Relaxed point defects in CS2 (Cmce)

Each is one defect in a periodic cell, named by the atoms that it adds and removes. Nearby atoms may have rearranged, and its site needn't be the most stable one. Unless it was free, the lattice is the bulk crystal's, which may come from another functional.

P in place of one S atom (C16PS31, charge -1), relaxed in r2SCAN+rVV10:
48
Lattice="-6.128 0 9.2177 -6.128 0 -9.2177 -6.128 -10.724 0" pbc="T T T"
P -12.252 -9.837 -8.133
S -12.277 -7.034 -5.901
S -9.141 -4.183 -5.759
S -6.135 -1.692 -5.708
C -12.26 -8.017 -4.708
C -9.203 -5.3 -4.688
C -9.152 -0.028 -4.558
C -3.103 -0.049 -4.621
C -6.125 -2.711 -4.539
S -9.266 -6.419 -3.618
S -12.243 -9.01 -3.515
S -6.114 -3.737 -3.374
S -9.236 -0.999 -3.354
S -3 -1.011 -3.411
S -12.256 -6.413 -1.164
S -9.174 -3.858 -1.151
S -9.225 -9.053 -1.137
S -15.304 -9.03 -1.068
S -3.092 -3.802 -1.131
S -6.139 -1.005 -1.089
S -6.123 -6.553 -0.76
C -9.307 -2.715 -0.107
C -2.958 -2.667 -0.079
C -9.265 -8.04 0.032
C -12.252 -5.37 -0.016
C -12.254 -10.685 0.056
C -15.239 -7.993 0.079
C -6.127 -5.316 0.169
S -9.436 -1.58 0.935
S -2.832 -1.541 0.973
S -12.249 -4.328 1.127
S -6.131 -4.094 1.125
S -12.241 -9.642 1.201
S -15.19 -6.961 1.234
S -9.297 -7.027 1.206
S -15.457 -9.808 3.385
S -9.241 -4.24 3.436
S -9.074 -9.781 3.452
S -6.105 -1.522 3.535
S -12.239 -7.063 3.6
C -9.18 -5.319 4.546
C -6.12 -2.657 4.592
C -12.24 -8.058 4.794
S -6.135 -3.787 5.646
S -9.116 -6.399 5.655
S -12.243 -9.062 5.975
S -6.163 -1.109 7.81
C -6.141 -0.099 9.051

P in place of one S atom (C16PS31, charge +1), loosely relaxed in r2SCAN+rVV10:
48
Lattice="-6.128 0 9.2177 -6.128 0 -9.2177 -6.128 -10.724 0" pbc="T T T"
S -12.27 -7.17 -5.955
S -6.134 -1.508 -5.755
S -9.067 -4.251 -5.591
C -12.26 -8.129 -4.735
C -9.188 -10.656 -4.559
C -6.114 -2.556 -4.613
C -15.324 -10.645 -4.53
C -9.146 -5.392 -4.545
S -12.249 -9.086 -3.517
S -9.233 -6.529 -3.498
S -6.095 -3.612 -3.479
S -3.092 -0.907 -3.354
S -9.161 -0.877 -3.31
S -6.136 -6.285 -1.285
S -9.294 -3.704 -1.201
S -2.908 -3.682 -1.209
S -12.27 -6.385 -1.133
S -6.116 -1.086 -1.122
S -8.714 -9.347 -0.387
S -15.897 -9.352 -0.271
C -12.269 -10.654 -0.095
C -6.085 -5.299 -0.086
P -6.146 -9.351 0.038
C -12.25 -5.361 0.031
C -9.245 -2.725 0.002
C -2.967 -2.704 -0.005
C -9.012 -8.033 0.424
C -15.579 -7.991 0.46
S -12.294 -9.496 0.939
S -6.031 -4.32 1.113
S -9.291 -6.763 1.23
S -15.262 -6.69 1.192
S -12.231 -4.341 1.199
S -9.204 -1.744 1.201
S -3.017 -1.724 1.193
S -12.258 -6.957 3.438
S -15.284 -9.685 3.454
S -9.227 -9.692 3.467
S -6.123 -1.561 3.485
S -9.293 -4.291 3.591
C -12.262 -8.041 4.548
C -6.13 -2.762 4.462
C -9.225 -5.408 4.663
S -6.136 -3.967 5.437
S -12.267 -9.113 5.664
S -9.15 -6.521 5.737
S -6.137 -1.53 7.904
C -6.141 -0.165 8.601

P in place of one S atom (C16PS31, atomic moments summing to 0.5 μB), loosely relaxed in r2SCAN+rVV10:
48
Lattice="-6.128 0 9.2177 -6.128 0 -9.2177 -6.128 -10.724 0" pbc="T T T"
S -12.265 -7.217 -5.908
S -6.136 -1.5 -5.759
S -9.061 -4.231 -5.543
C -12.257 -8.14 -4.666
C -9.212 -10.646 -4.636
C -6.118 -2.515 -4.589
C -9.139 -5.394 -4.521
S -9.222 -6.55 -3.494
S -12.249 -9.061 -3.421
S -6.102 -3.544 -3.431
S -9.153 -0.867 -3.407
S -3.069 -0.899 -3.434
S -3.076 -3.743 -1.251
S -9.194 -3.745 -1.248
S -12.269 -6.368 -1.121
S -6.132 -6.325 -1.107
S -6.137 -0.98 -1.03
S -9.205 -9.073 -0.87
S -15.393 -9.059 -0.794
C -9.215 -2.739 -0.069
C -3.042 -2.737 -0.073
C -12.251 -5.335 0.033
C -6.12 -5.29 0.045
C -12.26 -10.648 0.106
C -9.249 -7.897 0.148
C -15.29 -7.864 0.199
P -6.11 -9.859 0.595
S -9.239 -1.729 1.104
S -3.005 -1.725 1.098
S -12.254 -9.588 1.236
S -15.209 -6.688 1.208
S -9.276 -6.737 1.181
S -12.234 -4.305 1.189
S -6.109 -4.261 1.204
S -15.35 -9.673 3.378
S -9.184 -9.68 3.374
S -6.124 -1.569 3.526
S -12.266 -6.962 3.584
S -9.315 -4.276 3.655
C -6.123 -2.796 4.474
C -9.167 -10.634 4.593
C -12.26 -8.05 4.688
C -9.233 -5.425 4.691
S -6.122 -4.027 5.415
S -9.147 -6.568 5.733
S -12.257 -9.136 5.793
S -6.136 -1.599 7.783
C -6.122 -0.395 8.797

P in place of one S atom (C16PS31, charge +3), loosely relaxed in r2SCAN+rVV10:
48
Lattice="-6.128 0 9.2177 -6.128 0 -9.2177 -6.128 -10.724 0" pbc="T T T"
C -12.302 -9.756 -7.618
S -6.319 -2.099 -6.403
S -9.665 -9.817 -5.952
P -12.304 -9.915 -5.893
S -9.345 -4.529 -5.631
S -12.313 -7.635 -5.515
C -6.2 -2.703 -4.969
C -8.935 -0.296 -4.751
C -9.207 -5.624 -4.542
C -12.314 -7.851 -3.927
S -9.11 -1.384 -3.697
S -6.108 -3.321 -3.558
S -9.057 -6.724 -3.46
S -12.326 -8.046 -2.426
S -12.491 -5.097 -1.983
S -6.155 -0.374 -1.583
S -8.743 -3.965 -1.309
S -3.528 -3.899 -1.302
S -6.145 -6.783 -1.212
S -9.029 -9.382 -1.087
S -15.546 -9.382 -1.047
C -12.078 -4.904 -0.499
C -12.279 -10.465 -0.154
C -15.23 -8.139 -0.155
C -8.906 -2.872 -0.224
C -3.366 -2.825 -0.199
C -9.16 -8.289 0.015
S -6.128 -9.647 0.097
C -6.106 -5.942 0.097
S -14.913 -6.917 0.732
S -9.086 -1.787 0.871
S -3.204 -1.754 0.913
S -11.669 -4.699 0.972
S -9.264 -7.211 1.117
S -12.276 -9.795 1.237
S -6.069 -5.089 1.385
S -6.134 -1.983 3.003
S -8.741 -9.886 3.376
S -12.365 -6.979 3.399
S -9.007 -4.449 3.556
C -12.296 -8.163 4.39
C -9.466 -0.215 4.361
C -6.136 -2.03 4.543
C -9.227 -5.553 4.623
S -12.228 -9.367 5.372
S -9.311 -1.298 5.427
S -9.449 -6.659 5.687
S -6.14 -2.048 6.102

P in place of one S atom (C16PS31, charge +2, atomic moments summing to 0.6 μB), loosely relaxed in r2SCAN+rVV10:
48
Lattice="-6.128 0 9.2177 -6.128 0 -9.2177 -6.128 -10.724 0" pbc="T T T"
S -12.257 -7.438 -6.232
S -6.147 -1.465 -5.865
S -9.228 -4.508 -5.661
C -12.266 -8.236 -4.897
C -6.12 -2.556 -4.768
C -9.212 -10.553 -4.603
C -9.34 -5.499 -4.473
S -6.094 -3.644 -3.662
S -12.276 -9.028 -3.569
S -9.104 -0.895 -3.452
S -3.191 -0.879 -3.467
S -9.445 -6.477 -3.277
S -6.155 -6.261 -1.454
S -6.141 -1.135 -1.233
S -12.252 -6.193 -1.116
S -9.389 -3.526 -1.043
S -2.834 -3.487 -1.042
S -12.256 -1.925 -0.806
S -15.823 -9.506 -0.502
S -8.69 -9.53 -0.498
P -6.131 -9.463 -0.386
C -12.261 -10.632 -0.293
C -6.134 -5.354 -0.194
C -15.601 -8.098 0.178
C -8.924 -8.129 0.195
C -12.248 -5.355 0.186
C -9.184 -2.601 0.195
C -3.076 -2.602 0.217
S -12.253 -9.392 0.645
S -15.372 -6.745 0.844
S -9.162 -6.783 0.869
S -6.114 -4.453 1.066
S -9.005 -1.669 1.414
S -12.243 -4.505 1.487
S -3.294 -1.71 1.458
S -15.221 -9.507 3.478
S -9.287 -9.531 3.482
S -9.107 -4.452 3.518
S -6.155 -1.215 3.503
S -12.216 -6.819 4.182
C -6.129 -2.358 4.544
C -9.192 -10.573 4.625
C -9.002 -5.43 4.718
C -12.244 -8.134 4.983
S -6.103 -3.504 5.59
S -12.273 -9.474 5.777
S -8.906 -6.394 5.926
C -6.128 -0.425 8.653

B in place of one C atom (BC15S32, charge +1), loosely relaxed in r2SCAN+rVV10:
48
Lattice="-6.128 0 9.2177 -6.128 0 -9.2177 -6.128 -10.724 0" pbc="T T T"
S -12.03 -7.685 -6.182
S -6.081 -1.543 -5.762
S -9.303 -4.362 -5.61
C -12.135 -8.411 -4.814
C -6.106 -2.618 -4.644
C -9.119 -0.098 -4.629
C -9.201 -5.47 -4.536
S -12.237 -9.139 -3.453
S -9.084 -6.581 -3.459
S -6.126 -3.696 -3.532
S -9.153 -1.067 -3.425
S -3.148 -1.103 -3.329
S -15.247 -8.989 -1.178
S -12.129 -6.445 -1.098
S -6.091 -6.412 -1.095
S -3.174 -3.898 -1.11
S -9.059 -3.818 -1.117
S -6.105 -1.106 -1.015
S -9.347 -8.973 -0.833
B -7.791 -9.901 -0.556
C -9.224 -2.649 -0.111
C -15.203 -7.978 -0.004
C -12.16 -5.316 -0.032
C -6.117 -5.434 0.11
C -3.156 -2.881 0.056
C -6.144 -0.05 0.117
C -9.177 -7.858 0.349
S -6.356 -10.061 0.428
S -9.384 -1.476 0.889
S -12.192 -4.183 1.024
S -12.306 -9.71 1.247
S -15.153 -6.968 1.17
S -3.134 -1.862 1.228
S -6.151 -4.464 1.316
S -9.066 -6.827 1.444
S -9.087 -9.851 3.38
S -12.154 -6.799 3.352
S -9.156 -3.994 3.49
S -15.08 -9.733 3.621
S -6.116 -1.656 3.559
C -12.008 -7.844 4.49
C -8.981 -5.183 4.472
C -6.106 -2.596 4.791
C -9.106 -0.047 4.757
S -8.814 -6.381 5.441
S -11.887 -8.892 5.621
S -6.09 -3.537 6.022
S -6.997 -0.511 7.858

B in place of one C atom (BC15S32, charge +2, atomic moments summing to 0.7 μB), loosely relaxed in r2SCAN+rVV10:
48
Lattice="-6.128 0 9.2177 -6.128 0 -9.2177 -6.128 -10.724 0" pbc="T T T"
S -12.041 -7.82 -6.338
S -6.049 -1.592 -5.735
S -9.328 -4.349 -5.577
C -12.183 -8.474 -4.931
C -6.098 -2.668 -4.618
C -9.118 -0.106 -4.613
C -9.231 -5.478 -4.525
S -12.314 -9.128 -3.534
S -9.115 -6.605 -3.465
S -6.136 -3.739 -3.5
S -9.119 -1.05 -3.388
S -3.07 -1.138 -3.432
S -9.061 -3.823 -1.163
S -12.046 -6.459 -1.126
S -3.084 -3.852 -1.088
S -6.06 -1.038 -1.096
S -15.339 -9.111 -0.955
S -6.133 -6.504 -0.996
B -7.923 -9.818 -0.694
S -9.499 -8.905 -0.743
C -9.213 -2.67 -0.141
C -12.074 -5.384 -0.005
C -3.07 -2.8 0.048
S -6.331 -10.006 0.054
C -15.235 -7.968 0.091
C -6.132 -0.042 0.088
C -6.185 -5.51 0.2
C -9.239 -7.838 0.479
S -9.361 -1.513 0.88
S -15.126 -6.831 1.135
S -12.109 -4.299 1.099
S -3.056 -1.75 1.194
S -12.321 -9.76 1.269
S -6.244 -4.534 1.398
S -9.048 -6.871 1.615
S -9.125 -9.876 3.379
S -12.262 -6.877 3.369
S -9.21 -4.017 3.467
S -6.044 -1.743 3.528
S -15.026 -9.603 3.68
C -11.99 -7.848 4.546
C -8.994 -5.191 4.457
C -15.166 -10.718 4.729
C -6.071 -2.572 4.84
S -8.782 -6.388 5.417
S -11.701 -8.808 5.731
S -6.094 -3.393 6.158
S -7.14 -0.315 7.525

B in place of one C atom (BC15S32, charge +3), loosely relaxed in r2SCAN+rVV10:
48
Lattice="-6.128 0 9.2177 -6.128 0 -9.2177 -6.128 -10.724 0" pbc="T T T"
S -11.593 -10.217 -8.418
S -12.067 -8.37 -7.43
C -12.07 -8.913 -5.906
S -9.472 -4.215 -5.384
S -6.87 -1.675 -5.307
S -12.208 -9.365 -4.465
C -9.644 -5.446 -4.456
C -6.468 -2.847 -4.356
S -3.352 -0.904 -3.568
S -9.812 -6.673 -3.521
S -6.078 -4.017 -3.436
S -9.392 -0.643 -3.135
S -11.08 -0.23 -1.866
S -9.238 -3.698 -1.403
S -6.184 -0.844 -1.381
S -3.219 -3.812 -1.155
S -12.233 -6.336 -1.068
S -15.221 -8.681 -0.933
S -5.984 -6.377 -0.922
B -16.641 -9.825 -0.581
S -8.974 -9.291 -0.455
C -12.282 -10.614 -0.161
C -9.065 -2.784 -0.163
C -3.229 -2.792 0.011
C -12.414 -5.446 0.183
C -9.111 -7.991 0.381
C -15.138 -7.682 0.357
C -6.044 -5.482 0.352
S -12.257 -9.667 1.067
S -8.888 -1.855 1.069
S -9.248 -6.709 1.245
S -3.243 -1.772 1.179
S -15.035 -6.705 1.501
S -12.647 -4.575 1.451
S -6.112 -4.639 1.641
S -15.015 -9.846 3.184
S -6.135 -1.616 3.539
S -9.741 -9.468 3.613
S -11.771 -7.25 3.681
S -9.26 -4.098 3.66
C -9.184 -0.024 4.413
C -8.871 -5.293 4.557
C -9.645 -10.359 4.836
C -6.236 -2.447 4.848
C -12.47 -7.964 4.877
S -8.486 -6.496 5.466
S -13.17 -8.667 6.054
S -6.33 -3.282 6.148

Cl in place of one S atom (C16ClS31, charge +1), loosely relaxed in r2SCAN+rVV10:
48
Lattice="-6.128 0 9.2177 -6.128 0 -9.2177 -6.128 -10.724 0" pbc="T T T"
Cl -12.239 -9.733 -8.342
S -12.256 -7.276 -5.973
S -9.249 -4.311 -5.755
S -6.134 -1.479 -5.687
C -12.256 -8.184 -4.711
C -9.161 -10.694 -4.578
C -9.267 -5.336 -4.593
C -6.133 -2.61 -4.625
S -6.131 -3.729 -3.559
S -9.199 -1.059 -3.49
S -3.063 -1.072 -3.489
S -12.257 -9.078 -3.449
S -9.279 -6.358 -3.428
S -15.28 -9.103 -1.168
S -9.232 -9.107 -1.167
S -6.135 -6.384 -1.172
S -12.26 -6.335 -1.082
S -9.261 -3.569 -1.062
S -3.033 -3.607 -1.076
S -6.134 -1.03 -1.118
S -12.232 -1.588 -0.793
C -12.256 -10.687 0.006
C -15.314 -8.057 -0.022
C -9.196 -8.059 -0.023
C -6.131 -5.373 0.006
C -12.266 -5.253 0.017
C -12.233 -0.315 -0.002
C -3.096 -2.574 0.079
C -9.163 -2.55 0.104
S -12.25 -9.62 1.132
S -15.345 -7.01 1.12
S -9.163 -7.011 1.118
S -12.272 -4.173 1.141
S -6.127 -4.369 1.185
S -3.139 -1.54 1.233
S -9.092 -1.528 1.267
S -6.129 -1.581 3.446
S -9.253 -9.602 3.526
S -9.151 -4.304 3.458
S -15.258 -9.593 3.55
S -12.263 -6.92 3.575
C -9.227 -10.692 4.627
C -9.122 -5.34 4.611
C -6.129 -2.608 4.6
C -12.256 -8.012 4.673
S -12.25 -9.11 5.768
S -9.099 -6.373 5.766
S -6.13 -3.648 5.755

Cl in place of one S atom (C16ClS31, charge -1), loosely relaxed in r2SCAN+rVV10:
48
Lattice="-6.128 0 9.2177 -6.128 0 -9.2177 -6.128 -10.724 0" pbc="T T T"
Cl -12.273 -9.787 -8.055
S -9.167 -4.309 -5.753
S -6.149 -1.485 -5.765
S -12.265 -7.14 -5.74
C -9.169 -10.704 -4.586
C -9.193 -5.356 -4.612
C -6.147 -2.521 -4.615
C -12.264 -8.094 -4.522
S -9.214 -6.404 -3.471
S -6.146 -3.609 -3.497
S -9.328 -1.027 -3.459
S -2.942 -1.032 -3.452
S -12.262 -9.061 -3.309
S -6.137 -6.405 -1.158
S -3.252 -3.748 -1.154
S -15.547 -9.166 -1.075
S -9.011 -9.129 -1.088
S -12.242 -6.269 -1.058
S -9.061 -3.731 -1.139
S -6.105 -1.081 -1.041
C -12.245 -10.66 0.002
C -15.415 -8.075 0.013
C -9.102 -8.056 0.023
C -6.136 -5.404 0.023
C -12.246 -5.145 0.019
C -9.152 -2.691 0.01
C -3.066 -2.702 -0.017
C -12.326 -0.785 0.47
S -12.257 -9.512 1.043
S -15.311 -6.986 1.113
S -9.179 -6.985 1.141
S -12.25 -4.003 1.061
S -9.256 -1.651 1.149
S -2.829 -1.661 1.1
S -6.135 -4.403 1.207
S -6.124 -1.605 3.322
S -15.397 -9.653 3.496
S -9.125 -9.667 3.475
S -12.256 -6.881 3.47
S -9.243 -4.319 3.496
C -6.132 -2.596 4.519
C -9.227 -10.708 4.617
C -12.256 -7.984 4.561
C -9.206 -5.377 4.628
S -12.254 -9.078 5.659
S -6.141 -3.561 5.728
S -9.172 -6.433 5.76
S -6.061 -0.909 8.073
